Relaxed structures: Pmmn Cu3Sn(100) on I-42m Cu2CdGeTe4(110)

4 cells of Cu3Sn(100) on 2 of Cu2CdGeTe4(110), with [011] along [1-11]; the film is strained by +3.6% and −3.5% in the plane and +0.4% along its normal. The learned potential PET-MAD placed the film on the substrate, for up to three pairs of terminations. DFT then relaxed up to 6 Å on each side of the interface, with the rest of the substrate held and the rest of the film rigid, and the same atoms of each slab alone.

The interface (12 Cd, 96 Cu, 12 Ge, 24 Sn and 48 Te atoms), relaxed in r2SCAN+rVV10:
192
Lattice="7.3862 0 0 2.8641 14.0633 0 0 0 51.84" pbc="T T F"
Te 6.554 1.074 6.661
Te 4.293 8.106 6.661
Cu 4.335 0.611 7.463
Cu 2.074 7.643 7.463
Te 5.493 4.441 8.618
Te 3.232 11.473 8.618
Ge 7.362 -0.001 8.821
Ge 5.101 7.031 8.821
Te 2.536 0.737 9.085
Te 7.661 7.768 9.085
Cd 3.1 3.441 9.499
Cd 8.225 10.473 9.499
Te 6.14 0.991 10.958
Cu 6.117 3.588 10.963
Te 3.879 8.023 10.958
Cu 3.856 10.62 10.963
Te 1.21 4.488 11.247
Cu 1.556 7.014 11.178
Te 6.335 11.52 11.247
Cu 6.681 14.046 11.178
Cd 0 0 13.278
Te 2.683 0.89 13.278
Ge 2.563 3.516 13.278
Te 5.099 4.205 13.278
Cd 5.125 7.032 13.278
Te 7.808 7.922 13.278
Ge 7.688 10.547 13.278
Te 2.838 11.237 13.278
Te 1.234 4.484 15.329
Te 6.359 11.516 15.329
Cu 3.693 0 15.453
Cu 6.256 3.516 15.453
Cu 1.432 7.032 15.453
Cu 3.995 10.547 15.453
Te 6.058 0.968 15.578
Te 3.797 8 15.578
Ge 0 0 17.629
Te 2.537 0.689 17.629
Cd 2.563 3.516 17.629
Te 5.245 4.406 17.629
Ge 5.125 7.032 17.629
Te 7.662 7.721 17.629
Cd 7.688 10.547 17.629
Te 2.984 11.437 17.629
Te 6.058 0.968 19.68
Te 3.797 8 19.68
Cu 3.693 0 19.804
Cu 6.256 3.516 19.804
Cu 1.432 7.032 19.804
Cu 3.995 10.547 19.804
Te 1.234 4.484 19.928
Te 6.359 11.516 19.928
Cd 0 0 21.979
Te 2.683 0.89 21.979
Ge 2.563 3.516 21.979
Te 5.099 4.205 21.979
Cd 5.125 7.032 21.979
Te 7.808 7.922 21.979
Ge 7.688 10.547 21.979
Te 2.838 11.237 21.979
Te 1.234 4.484 24.03
Te 6.359 11.516 24.03
Cu 3.693 0 24.155
Cu 6.256 3.516 24.155
Cu 1.432 7.032 24.155
Cu 3.995 10.547 24.155
Te 6.058 0.968 24.279
Te 3.797 8 24.279
Ge 0 0 26.33
Te 2.537 0.689 26.33
Cd 2.563 3.516 26.33
Te 5.245 4.406 26.33
Ge 5.125 7.032 26.33
Te 7.662 7.721 26.33
Cd 7.688 10.547 26.33
Te 2.984 11.437 26.33
Te 6.006 0.936 28.382
Cu 6.292 3.45 28.395
Te 3.858 7.98 28.402
Cu 1.492 6.989 28.456
Cu 3.979 10.572 28.52
Te 1.234 4.429 28.59
Cu 6.492 13.967 28.56
Te 6.36 11.423 28.652
Cd 5.704 6.881 30.27
Te 2.609 11.645 30.436
Ge 2.565 3.288 30.566
Te 5.079 4.097 30.557
Te 8.201 8.063 30.701
Te 2.764 0.702 30.916
Cd 7.221 0.417 30.965
Ge 7.495 10.705 31.041
Cu 6.225 2.696 32.338
Te 0.926 4.461 32.299
Te 4.672 8.615 32.343
Cu 2.612 10.312 32.524
Cu 2.624 0.476 33.864
Sn 7.304 0.929 33.924
Sn 8.728 8.223 34.004
Sn 5.755 11.843 34.047
Sn 4.459 4.585 34.051
Cu 3.032 12.32 34.136
Cu 4.734 1.971 34.238
Cu 2.235 2.957 34.246
Cu 8.257 10.846 34.221
Cu 3.91 7.177 34.312
Cu 6.248 9.119 34.314
Cu 8.03 13.355 34.259
Cu 6.971 3.715 34.44
Cu 1.863 5.63 34.364
Cu 6.648 6.33 34.43
Cu 3.754 9.805 34.521
Cu 1.421 1.394 36.152
Sn 3.982 0.519 36.283
Cu 3.752 3.195 36.348
Cu 9.565 13.737 36.303
Cu 6.227 2.307 36.36
Cu 5.919 4.886 36.421
Cu 3.323 5.854 36.4
Cu 8.184 6.749 36.404
Cu 2.883 8.358 36.404
Cu 7.674 9.399 36.385
Cu 5.28 10.341 36.397
Sn 2.517 11.056 36.416
Cu 7.343 11.938 36.371
Cu 4.639 12.918 36.358
Sn 1.143 4.096 36.488
Sn 5.5 7.641 36.455
Cu 2.422 0.303 38.482
Sn 7.307 1.148 38.509
Cu 4.701 2.001 38.483
Cu 2.244 2.785 38.518
Cu 6.658 6.29 38.522
Cu 3.689 9.829 38.531
Cu 8.265 10.856 38.544
Cu 3.137 12.596 38.507
Cu 8.052 13.383 38.477
Cu 6.847 3.76 38.557
Sn 4.335 4.651 38.553
Cu 1.774 5.596 38.568
Cu 3.864 7.301 38.566
Sn 8.728 8.218 38.562
Cu 6.156 9.115 38.554
Sn 5.745 11.747 38.564
Sn 4.089 0.54 40.645
Sn 1.112 4.056 40.645
Sn 5.521 7.571 40.645
Sn 2.544 11.087 40.645
Cu 1.561 1.412 40.688
Cu 6.202 2.4 40.712
Cu 3.716 3.178 40.687
Cu 5.97 4.928 40.688
Cu 3.225 5.916 40.712
Cu 8.125 6.694 40.687
Cu 2.993 8.444 40.688
Cu 7.634 9.432 40.712
Cu 5.148 10.209 40.687
Cu 7.402 11.959 40.688
Cu 4.657 12.947 40.712
Cu 9.557 13.725 40.687
Cu 2.572 0.318 42.832
Sn 7.343 1.122 42.819
Cu 4.647 1.947 42.826
Cu 2.166 2.865 42.808
Cu 6.982 3.834 42.832
Sn 4.365 4.638 42.819
Cu 1.67 5.462 42.826
Cu 6.575 6.381 42.808
Cu 4.004 7.35 42.832
Sn 8.774 8.153 42.819
Cu 6.08 8.978 42.826
Cu 3.598 9.897 42.808
Cu 8.414 10.866 42.832
Sn 5.797 11.669 42.819
Cu 3.102 12.494 42.826
Cu 8.007 13.413 42.808
Cu 6.166 2.422 44.838
Cu 3.189 5.938 44.838
Cu 7.598 9.454 44.838
Cu 4.621 12.97 44.838
Cu 1.538 1.489 44.895
Cu 3.631 3.189 44.881
Cu 5.947 5.005 44.895
Cu 8.04 6.705 44.881
Cu 2.97 8.521 44.895
Cu 5.063 10.221 44.881
Cu 7.379 12.037 44.895
Cu 9.472 13.737 44.881
Sn 4.052 0.583 45.232
Sn 1.075 4.099 45.232
Sn 5.484 7.615 45.232
Sn 2.507 11.13 45.232

The strained slab of Pmmn Cu3Sn(100) alone (72 Cu and 24 Sn atoms), relaxed in r2SCAN+rVV10:
96
Lattice="7.3862 0 0 2.8641 14.0633 0 0 0 25.6" pbc="T T F"
Sn 7.321 1.131 7.189
Sn 4.343 4.645 7.188
Sn 8.753 8.165 7.186
Sn 5.777 11.682 7.189
Cu 2.45 0.242 7.499
Cu 4.771 2.021 7.493
Cu 2.264 2.788 7.534
Cu 6.856 3.756 7.498
Cu 1.795 5.539 7.492
Cu 6.677 6.303 7.535
Cu 3.874 7.269 7.5
Cu 6.212 9.062 7.493
Cu 3.702 9.819 7.535
Cu 8.295 10.794 7.499
Cu 3.224 12.57 7.493
Cu 8.102 13.342 7.532
Sn 5.505 7.601 9.547
Sn 4.072 0.567 9.555
Cu 1.442 1.38 9.56
Cu 6.258 2.353 9.588
Cu 3.79 3.254 9.564
Sn 1.096 4.081 9.551
Cu 5.854 4.899 9.559
Cu 3.282 5.868 9.588
Cu 8.198 6.769 9.563
Cu 2.875 8.412 9.56
Cu 7.695 9.386 9.588
Cu 5.229 10.288 9.564
Sn 2.534 11.112 9.554
Cu 7.292 11.932 9.561
Cu 4.715 12.901 9.587
Cu 9.627 13.798 9.565
Cu 2.438 0.286 11.705
Cu 4.71 2.049 11.706
Cu 2.233 2.803 11.68
Cu 6.85 3.806 11.703
Cu 1.729 5.561 11.704
Cu 6.639 6.322 11.678
Cu 3.876 7.32 11.702
Cu 6.142 9.076 11.703
Cu 3.667 9.834 11.68
Cu 8.284 10.834 11.704
Cu 3.166 12.595 11.705
Cu 8.075 13.35 11.681
Sn 7.3 1.169 11.762
Sn 4.323 4.684 11.762
Sn 8.734 8.198 11.762
Sn 5.758 11.715 11.762
Sn 4.084 0.538 13.824
Sn 1.107 4.054 13.824
Sn 5.516 7.57 13.824
Sn 2.539 11.086 13.824
Cu 1.556 1.41 13.867
Cu 6.197 2.399 13.892
Cu 3.711 3.176 13.867
Cu 5.965 4.926 13.867
Cu 3.22 5.914 13.892
Cu 8.121 6.692 13.867
Cu 2.988 8.442 13.867
Cu 7.629 9.43 13.892
Cu 5.144 10.208 13.867
Cu 7.397 11.958 13.867
Cu 4.652 12.946 13.892
Cu 9.553 13.724 13.867
Cu 2.568 0.317 16.011
Sn 7.338 1.12 15.998
Cu 4.643 1.945 16.006
Cu 2.161 2.864 15.988
Cu 6.977 3.833 16.011
Sn 4.361 4.636 15.998
Cu 1.665 5.461 16.006
Cu 6.57 6.38 15.988
Cu 4 7.349 16.011
Sn 8.77 8.152 15.998
Cu 6.075 8.977 16.006
Cu 3.593 9.895 15.988
Cu 8.409 10.864 16.011
Sn 5.793 11.668 15.998
Cu 3.098 12.492 16.006
Cu 8.002 13.411 15.988
Cu 6.161 2.421 18.017
Cu 3.184 5.937 18.017
Cu 7.593 9.453 18.017
Cu 4.616 12.968 18.017
Cu 1.533 1.488 18.075
Cu 3.626 3.188 18.06
Cu 5.942 5.004 18.075
Cu 8.035 6.703 18.06
Cu 2.965 8.519 18.075
Cu 5.058 10.219 18.06
Cu 7.374 12.035 18.075
Cu 9.467 13.735 18.06
Sn 4.047 0.582 18.412
Sn 1.07 4.097 18.412
Sn 5.479 7.613 18.412
Sn 2.502 11.129 18.412
